Relaxed structures from a DFT study of these cases:
- Cu (Fm-3m)
- pseudomorphic Cu on Fe(110)

They can include metastable forms and reference structures, such as a clean host or a free molecule. Learned potentials proposed many of the starting structures, and made any amorphous part.

Whole layers (CuFe8, net moment 21.6 μB), relaxed in r2SCAN+rVV10 with the first 2 atoms held:
9
Lattice="2.4723 0 0 1.6482 2.3309 0 0 0 36.1" pbc="T T F"
Fe 0 0 2
Fe 0.824 1.165 4.019
Fe 2.472 0.001 6.035
Fe 3.295 1.167 8.053
Fe 2.47 0.002 10.07
Fe 3.295 1.167 12.089
Fe 1.652 2.329 14.104
Fe 0.841 1.153 16.133
Cu 1.773 2.242 18.143

Whole layers (CuFe8, net moment 21.6 μB), relaxed in r2SCAN+rVV10 with the first 2 atoms held:
9
Lattice="2.4723 0 0 1.6482 2.3309 0 0 0 36.1" pbc="T T F"
Fe 0 0 2
Fe 0.824 1.165 4.019
Fe 1.653 2.328 6.035
Fe 0.833 1.159 8.054
Fe 1.661 2.322 10.071
Fe 0.84 1.154 12.091
Fe 1.666 2.318 14.106
Fe 0.844 1.151 16.136
Cu 1.688 2.303 18.145

Whole layers (CuFe8, net moment 17.4 μB), relaxed in PBEsol with the first 2 atoms held:
9
Lattice="2.4133 0 0 1.6088 2.2752 0 0 0 35.2376" pbc="T T F"
Fe 0 0 1.952
Fe 0.804 1.138 3.923
Fe 2.412 0.002 5.898
Fe 3.216 1.141 7.858
Fe 2.411 0.006 9.827
Fe 3.215 1.145 11.792
Fe 2.41 0.008 13.766
Fe 3.215 1.145 15.736
Cu 0.004 0.004 17.754

Whole layers (CuFe8, net moment 18 μB), relaxed in rev-vdW-DF2 with the first 2 atoms held:
9
Lattice="2.436 0 0 1.624 2.2967 0 0 0 35.5701" pbc="T T F"
Fe 0 0 1.971
Fe 0.812 1.148 3.96
Fe 1.625 2.296 5.957
Fe 0.814 1.147 7.935
Fe 1.626 2.295 9.92
Fe 0.815 1.146 11.903
Fe 1.628 2.294 13.9
Fe 0.817 1.145 15.892
Cu 1.658 2.272 17.94

Whole layers (CuFe8, net moment 19 μB), relaxed in RPBE with the first 2 atoms held:
9
Lattice="2.4775 0 0 1.6517 2.3358 0 0 0 36.1758" pbc="T T F"
Fe 0 0 2.004
Fe 0.826 1.168 4.027
Fe 1.653 2.335 6.065
Fe 0.829 1.166 8.084
Fe 1.655 2.333 10.102
Fe 0.831 1.165 12.127
Fe 1.657 2.332 14.17
Fe 0.831 1.165 16.209
Cu 2.471 0.005 18.291

Whole layers (CuFe8, net moment 21.6 μB), relaxed in r2SCAN+rVV10 with the first 2 atoms held:
9
Lattice="2.4723 0 0 1.6482 2.3309 0 0 0 36.1" pbc="T T F"
Fe 0 0 2
Fe 0.824 1.165 4.019
Fe 1.65 2.33 6.035
Fe 0.828 1.163 8.054
Fe 1.653 2.328 10.07
Fe 0.829 1.162 12.09
Fe 0.001 0 14.105
Fe 3.286 1.173 16.135
Cu 2.373 0.071 18.145

Whole layers (Cu2Fe8, net moment 17.4 μB), relaxed in PBEsol with the first 2 atoms held:
10
Lattice="2.4133 0 0 1.6088 2.2752 0 0 0 35.2376" pbc="T T F"
Fe 0 0 1.952
Fe 0.804 1.138 3.923
Fe 4.021 2.275 5.898
Fe 3.215 1.137 7.858
Fe 4.019 2.274 9.827
Fe 3.214 1.136 11.793
Fe 4.02 2.273 13.773
Fe 0.805 1.134 15.75
Cu 1.696 2.21 17.789
Cu 1.109 0.919 19.792

Whole layers (Cu2Fe8, net moment 18 μB), relaxed in rev-vdW-DF2 with the first 2 atoms held:
10
Lattice="2.436 0 0 1.624 2.2967 0 0 0 35.5701" pbc="T T F"
Fe 0 0 1.971
Fe 0.812 1.148 3.96
Fe 0.002 0.001 5.956
Fe 0.815 1.15 7.934
Fe 0.005 0.002 9.918
Fe 0.819 1.15 11.902
Fe 0.009 0.001 13.905
Fe 0.826 1.147 15.904
Cu 1.742 2.221 17.968
Cu 1.183 0.894 20.006

Whole layers (Cu2Fe8, net moment 19 μB), relaxed in RPBE with the first 2 atoms held:
10
Lattice="2.4775 0 0 1.6517 2.3358 0 0 0 36.1758" pbc="T T F"
Fe 0 0 2.004
Fe 0.826 1.168 4.027
Fe 2.477 0.001 6.065
Fe 3.302 1.169 8.084
Fe 2.475 0.002 10.103
Fe 3.301 1.17 12.13
Fe 2.476 0.001 14.177
Fe 0.827 1.167 16.223
Cu 1.715 2.291 18.325
Cu 1.109 0.969 20.396

Whole layers (Cu2Fe8, net moment 21.4 μB), relaxed in r2SCAN+rVV10 with the first 2 atoms held:
10
Lattice="2.4723 0 0 1.6482 2.3309 0 0 0 36.1" pbc="T T F"
Fe 0 0 2
Fe 0.824 1.165 4.019
Fe 1.653 2.328 6.036
Fe 0.834 1.159 8.056
Fe 1.663 2.321 10.074
Fe 0.843 1.153 12.092
Fe 1.67 2.316 14.108
Fe 0.847 1.149 16.126
Cu 1.657 2.325 18.16
Cu 3.107 1.3 20.118

Whole layers (Cu2Fe8, net moment 21.4 μB), relaxed in r2SCAN+rVV10 with the first 2 atoms held:
10
Lattice="2.4723 0 0 1.6482 2.3309 0 0 0 36.1" pbc="T T F"
Fe 0 0 2
Fe 0.824 1.165 4.019
Fe 2.468 0.003 6.036
Fe 3.287 1.172 8.056
Fe 2.457 0.009 10.074
Fe 3.278 1.177 12.092
Fe 2.452 0.013 14.108
Fe 3.276 1.178 16.126
Cu 1.651 2.327 18.16
Cu 1.009 1.033 20.118

Whole layers (Cu3Fe8, net moment 21.4 μB), relaxed in r2SCAN+rVV10 with the first 2 atoms held:
11
Lattice="2.4723 0 0 1.6482 2.3309 0 0 0 36.1" pbc="T T F"
Fe 0 0 2
Fe 0.824 1.165 4.019
Fe 2.472 0 6.035
Fe 3.295 1.166 8.054
Fe 2.47 0.001 10.071
Fe 3.294 1.167 12.089
Fe 2.47 0.003 14.103
Fe 3.294 1.169 16.111
Cu 2.459 0.013 18.149
Cu 3.083 1.32 20.141
Cu 2.037 0.312 22.101

Whole layers (Cu3Fe8, net moment 17.4 μB), relaxed in PBEsol with the first 2 atoms held:
11
Lattice="2.4133 0 0 1.6088 2.2752 0 0 0 35.2376" pbc="T T F"
Fe 0 0 1.952
Fe 0.804 1.138 3.923
Fe 2.411 0.002 5.897
Fe 3.213 1.142 7.858
Fe 2.407 0.006 9.827
Fe 3.211 1.144 11.792
Fe 2.406 0.008 13.773
Fe 3.208 1.147 15.749
Cu 2.36 0.041 17.79
Cu 2.958 1.324 19.818
Cu 1.929 0.345 21.822

Whole layers (Cu3Fe8, net moment 17.9 μB), relaxed in rev-vdW-DF2 with the first 2 atoms held:
11
Lattice="2.436 0 0 1.624 2.2967 0 0 0 35.5701" pbc="T T F"
Fe 0 0 1.971
Fe 0.812 1.148 3.96
Fe 2.435 0.001 5.957
Fe 3.246 1.149 7.935
Fe 2.433 0.002 9.92
Fe 3.243 1.151 11.904
Fe 2.428 0.005 13.908
Fe 3.235 1.157 15.905
Cu 2.33 0.075 17.973
Cu 2.899 1.394 20.031
Cu 1.835 0.424 22.073

Whole layers (Cu3Fe8, net moment 18.9 μB), relaxed in RPBE with the first 2 atoms held:
11
Lattice="2.4775 0 0 1.6517 2.3358 0 0 0 36.1758" pbc="T T F"
Fe 0 0 2.004
Fe 0.826 1.168 4.027
Fe 2.477 0 6.065
Fe 3.303 1.17 8.083
Fe 2.476 0.002 10.102
Fe 3.301 1.171 12.128
Fe 2.474 0.004 14.176
Fe 3.297 1.174 16.218
Cu 2.431 0.035 18.324
Cu 3.043 1.354 20.422
Cu 1.985 0.35 22.497

Whole layers (Cu3Fe8, net moment 21.4 μB), relaxed in r2SCAN+rVV10 with the first 2 atoms held:
11
Lattice="2.4723 0 0 1.6482 2.3309 0 0 0 36.1" pbc="T T F"
Fe 0 0 2
Fe 0.824 1.165 4.019
Fe 2.468 0.003 6.035
Fe 3.287 1.172 8.053
Fe 2.458 0.011 10.07
Fe 3.277 1.18 12.088
Fe 2.448 0.017 14.102
Fe 3.269 1.185 16.109
Cu 2.445 0.019 18.147
Cu 0.971 1.061 20.139
Cu 2.008 2.077 22.099

Whole layers (Cu3Fe8, net moment 21.4 μB), relaxed in r2SCAN+rVV10 with the first 2 atoms held:
11
Lattice="2.4723 0 0 1.6482 2.3309 0 0 0 36.1" pbc="T T F"
Fe 0 0 2
Fe 0.824 1.165 4.019
Fe 2.473 0.002 6.035
Fe 3.298 1.169 8.054
Fe 2.475 0.005 10.071
Fe 0.829 1.172 12.089
Fe 0.007 0.006 14.104
Fe 0.834 1.173 16.111
Cu 1.677 2.328 18.149
Cu 1.059 1.017 20.141
Cu 2.107 2.026 22.102

Whole layers (CuFe8, net moment 21.8 μB), relaxed in r2SCAN+rVV10 with the first 2 atoms held:
9
Lattice="2.4723 0 0 1.6482 2.3309 0 0 0 36.1" pbc="T T F"
Fe 0 0 2
Fe 0.824 1.165 4.019
Fe 0 0 6.036
Fe 3.296 1.166 8.053
Fe 2.472 0 10.07
Fe 3.296 1.166 12.085
Fe 2.472 0.001 14.094
Cu 3.295 1.167 16.151
Fe 2.47 0.002 18.203

Whole layers (CuFe8, net moment 17.9 μB), relaxed in PBEsol with the first 2 atoms held:
9
Lattice="2.4133 0 0 1.6088 2.2752 0 0 0 35.2376" pbc="T T F"
Fe 0 0 1.952
Fe 0.804 1.138 3.923
Fe 1.61 2.274 5.895
Fe 0.807 1.136 7.855
Fe 1.613 2.273 9.819
Fe 0.81 1.134 11.799
Fe 1.615 2.271 13.774
Cu 0.811 1.133 15.826
Fe 1.635 2.257 17.869

Whole layers (CuFe8, net moment 18.4 μB), relaxed in rev-vdW-DF2 with the first 2 atoms held:
9
Lattice="2.436 0 0 1.624 2.2967 0 0 0 35.5701" pbc="T T F"
Fe 0 0 1.971
Fe 0.812 1.148 3.96
Fe 0 0 5.954
Fe 3.248 1.149 7.933
Fe 2.436 0 9.916
Fe 3.247 1.149 11.919
Fe 2.435 0.001 13.917
Cu 3.24 1.154 15.994
Fe 0 0 18.069

Whole layers (CuFe8, net moment 19.5 μB), relaxed in RPBE with the first 2 atoms held:
9
Lattice="2.4775 0 0 1.6517 2.3358 0 0 0 36.1758" pbc="T T F"
Fe 0 0 2.004
Fe 0.826 1.168 4.027
Fe 2.477 0 6.065
Fe 3.302 1.168 8.086
Fe 2.475 0 10.113
Fe 3.3 1.168 12.159
Fe 2.473 0.001 14.2
Cu 3.295 1.171 16.319
Fe 2.468 0.004 18.437
